Relaxed structures: amorphous Sn61Zn39 oxide

A learned potential made each cell by melting and quenching, and DFT then relaxed it at 0 K.

A cell of the glass, with its volume free (O63Sn24Zn15), relaxed in r2SCAN+rVV10:
102
Lattice="10.7421 0 0 0 10.7421 0 0 0 10.7421" pbc="T T T"
O 8.853 1.725 0.023
O 3.924 9.57 0.144
O 4.63 4.245 0.182
Sn 6.673 4.689 0.16
O 1.117 8.643 0.328
Zn 10.582 10.23 0.605
Sn 1.925 1.871 0.694
O 0.334 3.223 0.676
O 1.191 5.972 0.821
O 8.702 4.565 0.897
O 9.144 7.325 0.871
O 3.725 6.88 0.985
O 6.82 0.09 1.051
O 3.966 1.34 1.176
O 6.377 2.993 1.29
Sn 7.945 8.916 1.344
O 2.614 3.677 1.534
O 5.947 8.455 1.469
Zn 7.85 1.906 1.711
Sn 4.872 10.297 1.699
O 6.779 5.995 1.763
Sn 2.024 7.655 1.852
O 0.99 0.644 1.98
Sn 4.49 3.071 2.175
O 9.346 10.065 2.245
Sn 0.937 4.494 2.286
Sn 8.691 6.003 2.384
Sn 5.09 6.725 2.437
O 3.225 9.241 2.773
O 4.929 4.82 3.132
Zn 10.25 1.203 3.214
O 2.291 6.03 3.244
O 0.678 8.217 3.246
O 8.202 7.848 3.292
O 10.431 5.702 3.364
O 8.389 1.738 3.524
O 3.015 2.155 3.54
O 0.085 3.113 3.502
Zn 1.878 0.254 3.671
O 8.051 4.524 3.677
O 5.482 10.413 3.656
O 5.642 2.353 3.822
Sn 9.656 9.055 4.046
O 4.982 7.477 4.234
Sn 6.227 4.218 4.624
O 0.047 10.58 4.635
Sn 6.832 0.929 4.684
Sn 1.116 6.747 4.711
Sn 3.987 9.164 4.719
Sn 9.305 3.45 4.848
O 8.185 10.303 5.237
O 2.984 0.074 5.25
Sn 3.803 1.936 5.322
O 4.441 3.856 5.522
O 10.199 7.629 5.515
O 2.34 8.153 5.646
O 7.402 2.839 5.737
O 6.864 5.674 5.754
O 10.17 2.137 5.969
Zn 5.955 7.347 6.107
O 1.729 5.452 6.203
O 5.435 1.063 6.299
O 9.79 4.879 6.254
Zn 8.691 6.47 6.255
O 5.259 9.142 6.279
Sn 9.551 0.413 6.642
O 2.621 2.704 6.862
Zn 0.61 8.94 6.942
O 4.505 6.315 7.113
Sn 3.623 4.546 7.198
O 0.716 0.183 7.31
Zn 2.994 7.433 7.442
O 9.497 9.316 7.4
O 7.518 7.177 7.555
Zn 6.883 2.673 7.703
Sn 0.498 4.804 7.689
Sn 5.073 10.345 7.897
O 8.192 1.133 7.977
O 5.287 3.87 8.148
Zn 6.34 5.672 8.09
O 3.194 0.19 8.306
Sn 1.665 1.584 8.262
O 0.12 2.982 8.527
O 1.396 8.061 8.481
O 4.052 8.566 8.645
Zn 8.219 8.578 8.57
O 2.335 5.111 8.689
O 5.779 1.271 9.099
O 6.54 9.544 9.06
O 10.158 5.493 9.21
O 7.692 3.863 9.254
Sn 2.406 9.462 9.586
O 2.696 2.565 9.709
Zn 4.636 2.686 9.692
Sn 7.555 0.48 9.798
O 6.22 6.37 9.899
O 1.189 0.407 10.073
Sn 9.568 3.574 10.085
Zn 5.183 7.968 10.154
O 8.833 9.632 10.319
Zn 10.674 6.992 10.361
Zn 2.887 5.118 10.619

A cell of the glass, with its volume free (O61Sn23Zn15), relaxed in r2SCAN+rVV10:
99
Lattice="10.6868 0 0 0 10.6868 0 0 0 10.6868" pbc="T T T"
O 2.359 5.435 0.147
O 6.068 2.647 0.343
O 5.851 7.507 0.37
Zn 0.385 5.782 0.513
Sn 3.985 6.702 0.732
O 2.696 8.204 0.799
O 3.335 2.827 1.014
O 0.655 2.233 1.053
Sn 4.792 1.331 1.245
O 10.572 9.874 1.154
Sn 6.194 9.287 1.295
O 8.907 1.23 1.383
O 10.105 7.253 1.492
Sn 6.656 4.264 1.67
O 4.9 5.295 1.837
Zn 1.143 8.431 1.952
O 8.089 8.894 2.018
O 10.631 4.635 2.105
O 6.308 0.398 2.232
O 3.369 0.389 2.339
Zn 1.854 1.45 2.548
Sn 9.811 2.825 2.465
O 7.44 5.935 2.665
O 5.287 2.845 2.804
O 7.891 3.216 2.781
O 5.031 8.615 2.839
Sn 9.239 10.488 2.808
Sn 3.705 4.076 2.917
O 2.593 5.875 3.183
Sn 8.843 7.274 3.158
O 0.089 1.137 3.357
O 2.066 3.161 3.503
Zn 6.732 1.739 3.689
O 1.797 8.581 3.705
Zn 3.408 9.64 3.672
Sn 0.833 4.86 3.93
O 9.821 8.924 3.855
Zn 6.263 6.366 4.184
O 8.441 0.797 4.385
O 10.351 6.492 4.383
O 10.043 3.523 4.477
O 4.819 5.05 4.482
Zn 5.936 9.221 4.518
O 7.421 7.931 4.599
O 5.98 0.372 5.127
Sn 3.325 6.367 5.188
Sn 0.467 8.358 5.236
Zn 10.43 1.505 5.27
O 1.996 4.898 5.518
O 4.577 7.954 5.489
O 7.086 2.9 5.625
Zn 8.611 4.276 5.586
O 3.047 10.394 5.623
O 7.173 5.609 5.831
O 0.179 10.206 6.038
Zn 4.433 0.932 6.182
O 2.05 7.622 6.21
Sn 7.527 1.008 6.323
O 4.328 2.795 6.265
Sn 5.697 4.252 6.335
Zn 7.65 7.611 6.549
O 1.06 2.316 6.656
Zn 2.586 3.47 6.705
O 9.307 1.683 6.922
O 4.216 5.557 6.927
O 9.77 7.73 6.869
Zn 1.615 0.51 7.068
Sn 3.471 8.875 7.062
O 7.765 9.84 7.153
O 9.486 4.615 7.368
Zn 9.7 9.749 7.492
O 4.88 10.182 7.573
O 1.372 5.634 7.834
Sn 10.38 2.975 8.119
O 6.434 7.78 8.125
O 6.566 4.418 8.203
O 2.112 9.838 8.238
O 6.673 1.325 8.263
Sn 10.292 6.289 8.255
Sn 3.152 5.644 8.646
O 2.979 3.605 8.718
O 3.474 7.636 8.726
Sn 6.391 9.889 8.773
O 0.938 1.72 9.256
O 9.967 10.016 9.342
Sn 7.134 2.935 9.407
Sn 6.64 6.276 9.442
O 8.647 6.865 9.449
O 9.021 2.315 9.568
Zn 2.03 8.631 9.683
O 0.156 4.313 9.772
O 0.383 7.494 9.776
O 4.777 5.581 9.859
O 7.592 9.471 10.333
Sn 1.885 3.319 10.374
Sn 10.244 0.906 10.544
O 7.48 4.741 10.597
Sn 9.404 8.472 10.602
O 5.162 10.434 10.559

A cell of the glass, with its volume free (O63Sn24Zn15), relaxed in r2SCAN+rVV10:
102
Lattice="10.7762 0 0 0 10.7762 0 0 0 10.7762" pbc="T T T"
Sn 4.828 4.322 0.05
O 5.95 6.182 0.139
Sn 7.082 0.14 0.153
O 0.367 8.709 0.205
Sn 2.073 1.864 0.306
O 6.801 3.789 0.419
Zn 3.957 9.845 0.357
Sn 10.116 3.485 0.647
O 9.019 10.633 0.584
O 3.956 2.481 0.886
O 6.347 9.105 0.921
O 1.3 3.627 1.016
O 3.523 8.012 0.98
Zn 7.818 5.919 1.056
Sn 1.66 7.39 1.099
O 3.698 5.282 1.33
O 9.541 5.171 1.644
Zn 0.015 10.088 1.572
Zn 4.828 6.79 1.834
O 6.619 1.132 1.891
O 1.09 1.013 1.955
O 9.114 2.568 2.13
Zn 7.287 3.17 2.257
O 4.134 10.463 2.42
Zn 2.525 4.367 2.514
O 1.345 6.022 2.55
O 6.628 6.468 2.6
O 1.328 8.788 2.561
Zn 8.451 0.778 2.737
Sn 4.712 1.682 2.678
Zn 5.818 9.261 2.769
O 5.594 3.517 3.02
O 9.777 10.304 3.218
O 2.978 2.652 3.42
Sn 10.397 5.62 3.432
O 9.13 7.221 3.444
O 4.463 7.995 3.664
Sn 2.821 9.349 3.675
Sn 1.36 1.586 3.857
O 7.129 9.896 3.969
O 0.434 3.665 4.243
O 8.709 4.703 4.419
Sn 7.435 6.271 4.355
Sn 8.981 9.023 4.428
O 3.168 5.055 4.523
O 7.789 1.882 4.552
O 2.225 0.073 4.749
O 5.053 1.334 4.656
Zn 4.88 3.719 4.775
O 10.589 1.324 5.069
Sn 9.366 2.894 5.125
Sn 3.922 6.788 5.247
O 5.83 5.636 5.339
O 0.314 5.961 5.32
O 2.422 8.108 5.267
Sn 6.625 0.484 5.536
O 10.601 8.897 5.641
O 7.981 7.682 5.678
Sn 1.687 4.512 5.874
O 8.479 10.369 6.188
Zn 10.507 10.666 6.353
O 2.097 2.62 6.486
Sn 0.871 7.505 6.57
O 4.504 3.964 6.679
O 6.028 9.59 6.651
O 2.376 6.098 6.937
O 4.682 7.207 7.004
O 9.599 2.997 7.096
O 5.9 1.384 7.332
Sn 7.856 8.767 7.395
Sn 5.639 5.516 7.557
Sn 4.013 2.342 7.728
O 7.358 4.469 7.738
O 3.468 0.389 7.804
O 10.079 6.748 7.791
O 0.734 4.448 7.889
Zn 9.449 4.922 7.923
O 0.381 0.511 8.024
Sn 0.659 2.477 8.104
O 6.959 7.091 8.236
O 1.666 8.385 8.232
Sn 5.252 10.395 8.345
Zn 3.407 7.47 8.503
O 9.538 9.213 8.511
Zn 1.942 10.234 8.684
Zn 2.109 5.157 9.08
O 4.065 5.536 9.132
O 7.082 9.645 9.136
O 2.514 2.788 9.158
O 5.304 3.234 9.161
Sn 7.366 3.196 9.295
O 4.632 8.697 9.364
Zn 9.699 0.239 9.532
O 7.97 1.371 9.497
Sn 10.215 7.629 9.609
O 9.134 4.144 9.78
O 0.095 2.013 10.1
Sn 6.503 7.869 10.069
O 5.223 0.447 10.205
O 1.008 6.295 10.246
O 2.343 10.771 10.488
O 8.464 7.284 10.554
